Relaxed surfaces of Cd3BeSe4 (P-43m)

Miller indices refer to the conventional cell with roughly a = 5.9 Å. A slab's termination, or an adsorbate's site, needn't be the most stable one. Unless it was free, the lattice is the bulk crystal's, which may come from another functional.

A (110) slab (3 Be, 9 Cd and 12 Se atoms), relaxed in r2SCAN+rVV10 with the first 8 atoms held:
24
Lattice="5.8545 0 0 0 8.2795 0 0 0 24.9465" pbc="T T F"
Se 1.31 4.14 11.33
Cd 2.927 2.07 11.547
Cd 2.927 6.21 11.547
Se 1.31 0 11.764
Be 0 0 13.617
Se 4.544 1.853 13.617
Cd 0 4.14 13.617
Se 4.544 6.427 13.617
Se 1.433 0 7.095
Se 0.998 4.14 7.467
Cd 2.562 2.155 7.89
Cd 2.562 6.124 7.89
Cd 0.118 0 9.369
Be 5.853 4.14 9.436
Se 4.577 2.262 9.493
Se 4.577 6.017 9.493
Se 1.377 0 15.414
Cd 2.996 2.065 15.792
Cd 2.996 6.214 15.792
Se 1.343 4.14 15.881
Be 5.491 4.14 17.242
Cd 5.473 0 17.322
Se 4.495 2.327 17.944
Se 4.495 5.953 17.944

A (100) slab (3 Be, 9 Cd and 12 Se atoms), relaxed in r2SCAN+rVV10:
24
Lattice="5.8545 0 0 0 5.8545 0 0 0 31.9435" pbc="T T F"
Cd 2.927 0 8.463
Se 4.829 1.505 8.731
Se 1.026 4.35 8.731
Cd 2.927 2.927 10.037
Be 0 0 10.119
Se 1.366 1.286 11.431
Se 4.489 4.569 11.431
Cd 0 2.927 12.976
Cd 2.927 0 13.118
Se 4.575 1.337 14.662
Se 1.28 4.518 14.662
Be 0 0 15.972
Cd 2.927 2.927 15.972
Se 1.337 1.28 17.282
Se 4.518 4.575 17.282
Cd 0 2.927 18.826
Cd 2.927 0 18.967
Se 4.569 1.366 20.513
Se 1.286 4.489 20.513
Be 0 0 21.825
Cd 2.927 2.927 21.906
Se 1.505 1.026 23.212
Se 4.35 4.829 23.212
Cd 0 2.927 23.481

A (331) slab (8 Be, 24 Cd and 32 Se atoms), relaxed in r2SCAN+rVV10 with the first 26 atoms held:
64
Lattice="8.2795 0 0 4.1398 18.0448 0 0 0 24.3641" pbc="T T F"
Se 2.287 3.473 10.158
Se 5.993 3.473 10.158
Se 4.14 12.147 10.299
Be 4.14 4.749 10.459
Cd 8.28 4.749 10.459
Cd 6.21 13.771 10.459
Cd 10.349 13.771 10.459
Se 8.28 17.945 11.219
Se 2.287 9.172 11.501
Se 5.993 9.172 11.501
Se 4.14 17.846 11.642
Cd 2.07 1.425 11.802
Cd 6.21 1.425 11.802
Be 4.14 10.447 11.802
Cd 8.28 10.447 11.802
Se 4.14 5.599 12.562
Se 5.993 14.87 12.844
Se 10.567 14.87 12.844
Se 8.28 5.499 12.985
Cd 2.07 7.123 13.145
Cd 6.21 7.123 13.145
Be 4.14 16.145 13.145
Cd 8.28 16.145 13.145
Se 4.14 11.297 13.906
Se 1.853 2.524 14.187
Se 6.427 2.524 14.187
Se 8.28 0.919 7.182
Se 4.14 0.376 7.405
Se 6.48 9.996 7.363
Se 10.079 9.996 7.363
Cd 4.14 10.769 8.063
Cd 2.163 1.76 8.19
Cd 6.116 1.76 8.19
Be 8.28 10.795 8.257
Se 8.28 6.453 8.572
Se 6.413 15.649 8.718
Se 10.146 15.649 8.718
Se 4.14 6.288 8.906
Be 8.28 16.807 8.928
Cd 4.14 16.93 8.888
Cd 2.091 7.894 8.976
Cd 6.188 7.894 8.976
Se 8.28 12.22 9.948
Se 8.28 11.218 14.381
Be 8.28 3.788 14.535
Cd 4.14 3.863 14.52
Cd 6.184 12.873 14.545
Cd 10.375 12.873 14.545
Cd 2.064 0.265 15.282
Cd 6.215 0.265 15.282
Cd 4.14 9.214 15.283
Be 8.28 9.318 15.3
Se 4.14 16.808 15.32
Se 6.462 8.211 15.77
Se 10.097 8.211 15.77
Se 8.28 16.897 15.9
Cd 1.97 5.754 16.595
Cd 6.309 5.754 16.595
Se 8.28 4.17 16.73
Be 8.28 14.828 16.669
Cd 4.14 14.654 16.791
Se 4.14 4.548 17.112
Se 6.495 13.675 17.094
Se 10.064 13.675 17.094

A (210) slab (8 Be, 24 Cd and 32 Se atoms), relaxed in r2SCAN+rVV10:
64
Lattice="11.709 0 0 0 13.0911 0 0 0 24.8528" pbc="T T F"
Se 7.581 7.024 7.535
Se 1.363 7.153 7.473
Se 4.542 1.118 7.64
Se 10.123 1.197 7.767
Cd 2.973 5.37 8.02
Cd 0.121 12.663 8.434
Se 10.213 4.512 8.85
Cd 8.233 9.087 8.769
Cd 2.728 8.776 8.893
Be 5.497 2.346 8.991
Be 11.208 2.649 9.019
Se 6.829 11.17 9.248
Se 4.732 4.384 9.431
Cd 6.258 6.652 9.634
Se 1.611 11.056 9.562
Cd 3.593 12.993 9.609
Cd 8.573 13.037 9.606
Cd 11.6 6.502 9.738
Se 1.359 1.994 10.028
Se 10.458 8.826 10.339
Se 7.149 2.036 10.411
Se 4.661 8.649 10.569
Cd 8.76 4.09 10.975
Be 0.051 10.462 11.181
Be 5.91 10.566 11.153
Cd 2.842 3.838 11.304
Se 10.375 12.257 11.529
Se 1.315 5.86 11.933
Se 4.575 12.24 11.892
Se 7.221 5.945 12
Cd 0.061 1.311 12.232
Cd 8.958 7.961 12.34
Cd 3.103 7.748 12.513
Cd 5.915 1.307 12.621
Se 1.366 9.764 12.853
Se 7.17 9.849 12.92
Se 10.43 3.47 12.961
Se 4.52 3.452 13.324
Cd 8.697 11.871 13.549
Be 0.056 5.143 13.7
Be 5.906 5.247 13.672
Cd 2.906 11.62 13.878
Se 10.515 7.061 14.283
Se 1.295 0.582 14.442
Se 4.603 6.883 14.514
Se 7.214 0.624 14.825
Cd 5.746 9.208 15.115
Cd 2.719 2.673 15.246
Cd 9.447 2.716 15.244
Cd 0.404 9.057 15.219
Se 7.466 4.653 15.29
Se 10.586 11.325 15.422
Se 0.974 4.539 15.605
Be 5.353 13.06 15.834
Be 11.352 0.272 15.862
Cd 8.583 6.933 15.96
Se 4.359 11.197 16.003
Cd 2.379 6.623 16.084
Cd 5.976 3.047 16.419
Cd 8.827 10.339 16.833
Se 4.269 1.421 17.086
Se 10.396 1.5 17.213
Se 1.726 8.686 17.318
Se 7.217 8.557 17.38
